Relaxed structures: amorphous Ge40Sb17Se43

A learned potential made each cell by melting and quenching, and set its density. DFT then relaxed only the atoms.

A cell of the glass (Ge32Sb14Se35), relaxed in r2SCAN-D3:
81
Lattice="13.1649 0 0 0 13.1649 0 0 0 13.1649" pbc="T T T"
Se 9.781 0.764 0.022
Se 2.23 1.456 0.786
Ge 0.738 3.494 0.83
Se 8.721 10.053 0.762
Ge 2.135 5.769 0.908
Se 5.216 11.848 0.919
Sb 11.88 12.614 0.877
Ge 10.282 3.247 1.058
Ge 11.169 6.211 1.276
Ge 1.852 10.825 1.296
Sb 7.291 4.874 1.371
Ge 5.431 9.527 1.668
Se 3.121 8.896 2.129
Sb 8.38 0.173 2.322
Sb 12.798 9.344 2.3
Se 12.283 2.767 2.444
Sb 5.073 3.722 2.655
Sb 0.263 6.591 2.766
Ge 9.596 9.826 2.998
Ge 3.428 1.001 3.105
Ge 9.951 7.315 3.198
Se 8.866 2.648 3.354
Se 3.992 5.951 3.408
Se 1.679 12.292 3.407
Se 7.606 6.552 3.466
Sb 10.741 12.25 3.509
Sb 7.043 9.884 4.068
Se 1.896 2.692 4.377
Se 7.073 12.408 4.902
Ge 2.413 10.467 5.039
Ge 2.65 4.971 5.134
Sb 6.223 3.103 5.26
Sb 10.661 2.353 5.386
Se 10.845 6.762 5.388
Se 0.068 9.668 5.428
Ge 7.496 5.408 5.694
Ge 4.783 8.875 5.786
Sb 0.818 6.992 5.934
Ge 9.819 4.757 6.323
Se 4.066 0.485 6.566
Se 0.056 0.068 6.706
Se 4.271 4.106 6.801
Ge 6.741 7.517 6.823
Sb 8.943 9.055 6.833
Ge 2.357 2.26 6.868
Ge 11.699 11.273 6.852
Ge 8.395 11.89 7
Se 2.934 7.753 7.149
Ge 9.244 1.115 7.384
Sb 2.573 11.681 7.509
Se 4.925 10.293 7.965
Se 7.42 2.497 8.25
Se 0.026 4.344 8.364
Ge 6.44 12.141 8.51
Ge 5.331 1.21 8.814
Sb 10.614 4.773 9.005
Se 6.007 6.838 8.996
Ge 12.892 0.322 9.187
Se 11.37 7.28 9.316
Se 12.428 10.884 9.271
Se 10.576 1.242 9.364
Ge 9.533 8.783 9.488
Ge 10.108 11.114 10.238
Se 3.034 3.443 10.328
Ge 3.334 6.184 10.466
Ge 0.724 4.224 10.617
Ge 7.643 7.529 10.608
Ge 6.31 4.276 10.656
Se 7.091 11.613 10.793
Se 3.257 12.973 10.899
Se 8.48 5.353 11.296
Se 3.997 9.289 11.408
Se 1.05 6.337 11.705
Ge 4.916 11.462 11.752
Se 12.592 2.872 12.006
Ge 3.823 1.851 12.112
Se 6.098 2.344 12.541
Se 4.863 5.929 12.45
Ge 5.894 8.185 12.484
Ge 10.708 10.481 12.678
Se 11.965 8.407 13.087

A cell of the glass (Ge33Sb14Se35), relaxed in r2SCAN-D3:
82
Lattice="13.2123 0 0 0 13.2123 0 0 0 13.2123" pbc="T T T"
Ge 11.023 7.847 0.023
Ge 7.527 4.671 0.303
Se 6.619 9.603 0.334
Ge 0.231 5.296 0.454
Ge 3.238 10.834 0.547
Se 3.794 7.099 0.846
Se 9.922 11.462 0.993
Ge 6.14 11.949 0.999
Sb 3.613 0.689 1.441
Se 0.054 7.607 1.363
Sb 5.14 3.252 1.455
Se 9.262 1.961 1.778
Se 1.356 11.879 1.805
Ge 5.353 8.497 1.983
Sb 12.629 3.252 2.218
Ge 2.908 4.68 2.324
Ge 8.138 11.789 2.66
Ge 11.582 12.242 2.95
Se 4.181 10.129 3.202
Se 1.649 2.737 3.34
Se 6.324 6.899 3.496
Se 6.092 2.27 3.868
Se 8.067 9.773 3.875
Se 11.463 9.918 3.874
Sb 9.306 0.542 3.956
Se 9.229 5.093 4.216
Ge 4.48 5.549 4.267
Sb 1.151 7.077 4.3
Ge 2.012 11.531 4.336
Ge 11.529 4.522 4.453
Ge 4.312 0.381 4.643
Ge 0.451 9.624 4.793
Se 0.31 13.142 5.09
Ge 5.938 10.069 5.185
Ge 5.896 3.97 5.57
Se 6.282 12.514 5.617
Se 11.515 2.423 5.741
Se 12.509 6.213 5.863
Se 3.19 6.51 6.16
Ge 8.22 4.507 6.309
Sb 9.95 11.437 6.461
Se 3.037 1.72 6.654
Ge 12.561 12.081 7.001
Sb 9.32 2.172 7.222
Ge 6.95 8.075 7.184
Sb 3.024 10.711 7.183
Se 10.431 9.108 7.544
Sb 0.367 9.689 7.466
Ge 4.831 3.042 7.631
Ge 12.915 2.953 7.941
Ge 4.73 7.225 8.074
Sb 8.704 6.261 8.279
Se 6.293 1.502 8.722
Sb 2.795 13.2 8.681
Se 0.145 0.382 8.757
Sb 8.503 12.256 8.807
Ge 7.269 9.756 9.115
Se 10.78 3.075 9.208
Ge 4.731 4.95 9.198
Sb 3.358 9.07 9.536
Se 0.766 5.715 9.636
Ge 10.516 9.632 9.941
Ge 7.079 5.044 10.028
Ge 11.632 6.224 10.128
Se 10.609 11.939 10.289
Se 5.328 10.478 10.354
Se 2.255 2.57 10.697
Se 8.6 8.722 10.902
Se 12.333 8.623 11.145
Ge 5.895 1.654 11.32
Se 7.928 3.181 11.445
Se 2.032 11.935 11.543
Sb 3.876 4.403 11.695
Ge 1.757 6.052 11.765
Se 6.456 6.337 11.964
Se 7.291 12.859 12.173
Ge 2.017 1.016 12.467
Se 11.216 5.344 12.525
Se 12.86 1.11 12.784
Ge 13.023 11.843 12.837
Ge 2.056 8.39 12.912
Ge 9.642 0.464 13.032

A cell of the glass (Ge33Sb14Se35), relaxed in r2SCAN-D3:
82
Lattice="13.2123 0 0 0 13.2123 0 0 0 13.2123" pbc="T T T"
Se 7.951 7.924 0.215
Se 9.433 11.118 0.316
Se 7.921 2.407 0.424
Se 2.627 11.896 0.374
Sb 4.404 3.551 0.634
Sb 10.318 1.415 1.205
Se 11.442 7.855 1.543
Se 5.745 11.044 1.519
Ge 7.809 9.871 1.637
Ge 8.963 4.858 1.774
Sb 2.464 5.282 1.934
Ge 11.923 10.365 2.069
Sb 3.806 7.854 2.188
Ge 1.032 2.276 2.273
Se 11.066 3.678 2.287
Se 12.942 0.127 2.505
Sb 6.855 1.555 2.658
Se 6.12 6.774 2.662
Ge 9.759 6.983 3.137
Se 9.058 0.283 3.242
Se 3.246 1.45 3.184
Ge 0.044 7.089 3.198
Se 0.59 9.567 3.824
Ge 3.079 12.122 3.786
Ge 8.497 9.019 3.968
Sb 7.789 3.972 4.128
Se 10.389 10.617 4.345
Se 3.471 4.73 4.615
Se 5.483 12.037 4.693
Ge 5.759 5.664 4.776
Ge 12.702 0.332 5.012
Se 0.24 2.78 5.102
Se 11.371 6.873 5.119
Sb 3.829 9.006 5.283
Ge 12.02 9.192 5.386
Ge 2.563 1.874 5.7
Sb 2.147 6.761 5.671
Sb 9.81 2.738 5.77
Se 1.782 12.63 5.906
Ge 7.36 9.342 6.306
Ge 5.771 7.427 6.52
Se 5.703 2.012 6.689
Sb 5.198 12.675 7.161
Ge 7.946 1.651 7.356
Sb 0.123 4.445 7.53
Se 12.988 9.614 7.504
Sb 8.068 12.221 7.479
Ge 10.66 4.328 7.739
Sb 3.551 7.733 7.975
Ge 9.079 8.482 8.143
Se 11.371 0.553 8.174
Se 7.084 5.223 8.3
Se 1.107 2.404 8.848
Ge 9.228 6.048 8.947
Ge 11.052 9.768 8.951
Ge 10.631 2.502 9.428
Se 12.728 6.052 9.679
Se 8.236 2.107 9.84
Se 4.499 3.22 9.803
Ge 10.876 12.121 9.825
Ge 1.449 12.379 9.783
Ge 5.102 5.54 9.865
Se 7.791 9.366 10.078
Ge 1.906 6.172 10.301
Sb 8.198 12.607 10.339
Ge 2.249 3.662 10.552
Se 1.867 9.848 10.558
Ge 4.322 9.178 10.823
Se 11.503 8.818 11.187
Se 9.24 5.627 11.267
Se 5.131 13.09 11.257
Se 11.663 2.721 11.532
Se 12.717 12.495 11.473
Ge 2.724 0.3 11.696
Ge 11.654 5.213 11.871
Ge 9.288 9.244 11.983
Se 5.523 5.543 12.475
Ge 4.694 11.066 12.498
Se 1.701 6.705 12.748
Ge 4.016 7.511 12.739
Ge 0.614 10.43 12.657
Ge 2.065 2.486 12.756

A cell of the glass (Ge32Sb14Se35), relaxed in r2SCAN-D3:
81
Lattice="13.1649 0 0 0 13.1649 0 0 0 13.1649" pbc="T T T"
Sb 10.388 8.496 0.092
Se 6.352 1.095 0.238
Ge 2.448 1.695 0.17
Ge 1.281 3.955 0.348
Ge 10.763 4.487 0.74
Se 8.798 3.077 0.803
Ge 12.051 0.697 1.102
Ge 1.974 11.358 1.066
Sb 3.685 7.568 1.341
Sb 1.058 6.46 1.364
Ge 12.548 3.083 1.601
Se 10.375 6.459 1.92
Se 3.082 0.295 2.155
Se 8.656 12.619 2.406
Ge 6.002 12.742 2.399
Se 7.752 9.292 2.561
Se 3.638 9.93 2.571
Se 6.943 5.643 2.656
Sb 11.802 11.177 2.736
Ge 8.796 1.868 3.4
Ge 4.718 6.231 3.418
Se 6.27 1.83 3.611
Se 12.866 3.41 3.941
Ge 9.293 10.639 3.855
Se 3.427 4.381 4.077
Sb 1.111 5.599 4.109
Ge 7.472 7.484 4.083
Sb 0.169 9.187 4.126
Ge 1.813 13.154 4.398
Sb 12.058 0.214 4.568
Sb 2.553 10.54 4.973
Se 5.379 7.641 5.232
Ge 9.116 4.672 5.286
Se 5.952 11.599 5.339
Se 9.267 7.194 5.565
Se 3.519 1.302 5.759
Ge 6.088 0.832 5.969
Sb 9.398 0.459 6.14
Ge 8.2 11.26 6.145
Se 11.851 9.766 6.202
Se 6.88 4.182 6.306
Sb 0.019 11.938 6.826
Se 1.62 7.174 7.355
Ge 12.353 7.277 7.393
Se 10.297 3.867 7.483
Se 0.453 2.396 7.617
Ge 8.029 2.629 7.886
Ge 2.671 1.769 7.998
Se 4.389 9.38 8.267
Sb 11.055 12.923 8.461
Ge 6.558 5.853 8.577
Se 3.683 3.77 8.842
Ge 7.968 10.769 8.752
Ge 10.977 5.632 9.052
Ge 2.344 8.528 9.18
Se 2.549 12.909 9.238
Se 8.891 7.105 9.278
Ge 12.092 8.711 9.474
Ge 10.358 10.516 9.484
Se 0.758 10.225 9.72
Se 7.953 13.03 9.702
Ge 5.815 10.235 9.968
Ge 12.841 1.56 10.068
Se 7.268 3.946 10.127
Se 10.435 2.365 10.733
Ge 4.391 12.257 10.713
Ge 5.03 3.322 10.78
Ge 4.986 6.729 10.841
Se 2.591 7.179 11.068
Se 0.5 4.086 11.2
Ge 11.248 4.657 11.428
Se 12.261 7.56 11.671
Se 10.755 11.179 11.744
Sb 8.4 6.941 11.856
Ge 4.533 1.198 11.955
Sb 6.164 8.782 12.219
Sb 8.321 12.357 12.276
Se 3.515 10.778 12.37
Se 0.616 0.344 12.521
Se 4.786 4.928 12.529
Ge 10.016 1.235 12.844

A cell of the glass (Ge33Sb14Se35), relaxed in r2SCAN-D3:
82
Lattice="13.2123 0 0 0 13.2123 0 0 0 13.2123" pbc="T T T"
Sb 3.765 1.088 0.462
Se 3.482 4.541 0.493
Ge 6.759 6.66 0.542
Ge 5.887 4.283 0.663
Ge 5.581 12.312 0.713
Se 9.819 2.824 1.187
Se 3.38 9.109 1.18
Se 2.007 12.49 1.155
Se 7.418 0.528 1.308
Se 11.761 6.118 1.288
Se 11.512 12.534 1.35
Se 0.369 2.724 1.406
Ge 11.675 1.566 2.124
Ge 6.347 2.437 2.372
Se 0.297 9.056 2.635
Ge 4.914 10.699 2.569
Sb 9.952 4.948 2.707
Se 7.267 7.179 2.836
Se 4.162 1.739 2.997
Ge 11.039 8.642 3.108
Ge 5.853 8.813 3.846
Ge 0.054 11.361 3.936
Sb 7.237 12.111 4.181
Se 7.551 3.054 4.316
Se 3.367 11.236 4.286
Se 11.331 1.4 4.434
Se 10.798 10.912 4.43
Se 0.44 4.255 4.706
Ge 1.362 8.273 4.656
Ge 11.314 3.808 4.796
Ge 3.823 7.844 4.919
Ge 4.847 13.126 5.146
Se 3.944 5.502 5.174
Se 11.178 7.119 5.211
Sb 7.591 9.644 5.638
Ge 7.787 1.026 5.72
Ge 0.26 6.368 5.728
Se 0.646 10.025 6.159
Ge 11.348 9.524 6.458
Ge 10.31 4.125 7.148
Se 8.313 5.446 7.095
Se 0.246 0.867 7.313
Se 3.762 8.48 7.29
Sb 6.105 2.315 7.397
Se 3.449 2.616 7.374
Sb 9.999 1.422 7.529
Ge 5.082 11.978 7.49
Ge 3.807 5.861 7.654
Ge 1.229 6.035 7.999
Sb 6.07 9.528 8.044
Ge 8.938 7.785 8.171
Se 8.898 11.314 8.256
Ge 2.3 0.845 8.446
Se 2.955 11.776 8.595
Sb 11.407 11.173 9.14
Ge 0.378 3.963 9.16
Sb 0.55 8.316 9.16
Se 6.034 0.395 9.271
Ge 12 0.595 9.265
Ge 11.329 4.924 9.271
Ge 8.506 0.19 9.356
Ge 7.45 4.596 9.466
Sb 11.117 7.485 9.826
Se 7.437 7.109 10.236
Se 9.608 4.018 10.698
Se 2.365 1.405 10.87
Se 3.844 7.525 10.962
Sb 3.668 4.076 11.172
Ge 13.074 1.704 11.317
Se 0.884 4.871 11.487
Se 9.231 0.041 11.611
Ge 10.529 11.156 11.735
Sb 1.336 7.467 11.796
Sb 6.126 10.664 11.839
Se 6.128 3.05 11.855
Se 0.354 10.627 12.013
Sb 9.087 7.038 12.285
Ge 2.797 10.893 12.536
Se 8.607 9.752 12.595
Ge 5.107 8.355 12.865
Ge 0.044 12.871 12.907
Ge 12.014 4.004 13.05

A cell of the glass (Ge33Sb14Se35), relaxed in r2SCAN-D3:
82
Lattice="13.2123 0 0 0 13.2123 0 0 0 13.2123" pbc="T T T"
Ge 11.703 4.279 0.669
Ge 7.885 4.729 0.733
Se 9.637 2.926 0.816
Se 12.008 9.768 0.794
Se 8.812 11.923 0.897
Ge 6.501 11.326 1.053
Ge 9.061 6.919 1.247
Sb 12.624 0.516 1.514
Ge 5.844 3.538 1.623
Se 0.565 3.702 1.64
Se 11.391 6.41 1.596
Se 2.577 11.537 1.789
Ge 2.003 0.693 1.975
Se 6.434 1.378 2.358
Sb 12.754 11.138 2.861
Se 4.902 4.83 3.401
Sb 6.064 8.005 3.372
Se 8.647 7.692 3.451
Sb 6.163 11.003 3.749
Ge 0.653 4.969 3.791
Ge 3.459 10.804 3.919
Se 10.323 10.874 3.886
Se 2.77 8.561 4.102
Ge 3.074 1.237 4.162
Ge 0.209 8.69 4.214
Ge 5.595 0.987 4.651
Se 11.793 1.017 4.674
Se 11.526 4.6 4.714
Se 2.008 3.195 5.195
Ge 5.779 3.469 5.221
Se 1.995 12.497 5.238
Se 8.052 4.24 5.468
Ge 10.562 12.395 5.688
Ge 11.707 6.936 5.787
Se 6.039 7.834 5.984
Sb 8.223 0.303 6.336
Ge 11.679 2.759 6.306
Ge 7.294 10.062 6.327
Se 0.47 9.592 6.472
Se 4.78 4.648 7.072
Ge 7.304 5.913 7.149
Ge 0.826 2.433 7.209
Ge 2.047 5.936 7.151
Ge 9.56 7.035 7.177
Se 9.527 9.417 7.389
Sb 12.414 11.632 7.486
Se 5.467 10.886 7.673
Se 4.419 1.095 7.759
Sb 9.453 2.438 7.801
Se 12.776 6.068 7.84
Sb 1.979 13.204 7.865
Ge 6.647 12.823 8.612
Sb 2.694 8.168 8.748
Se 1.811 3.938 8.859
Se 11.316 0.838 8.975
Ge 4.303 3.224 9.058
Ge 0.065 8.004 9.253
Se 10.056 6.346 9.51
Se 6.356 7.765 9.622
Sb 11.352 9.934 9.579
Se 8.272 10.959 10.216
Ge 6.198 9.833 10.77
Ge 8.254 6.993 10.941
Se 0.452 11.083 10.871
Sb 3.866 11.071 10.935
Sb 3.053 6.803 11.237
Ge 10.839 0.775 11.329
Se 1.794 1.184 11.345
Ge 9.8 3.035 11.43
Se 12.09 4.022 11.584
Se 6.837 0.978 11.735
Se 7.171 4.945 11.703
Sb 0.183 6.947 11.715
Ge 8.728 12.674 11.865
Ge 13.075 13.132 12.149
Ge 0.695 9.359 12.625
Ge 9.075 8.691 12.669
Ge 5.134 12.766 12.67
Se 4.223 3.505 13.048
Sb 3.355 9.106 13.018
Se 6.601 9.067 13.132
Ge 3.347 1.277 13.206
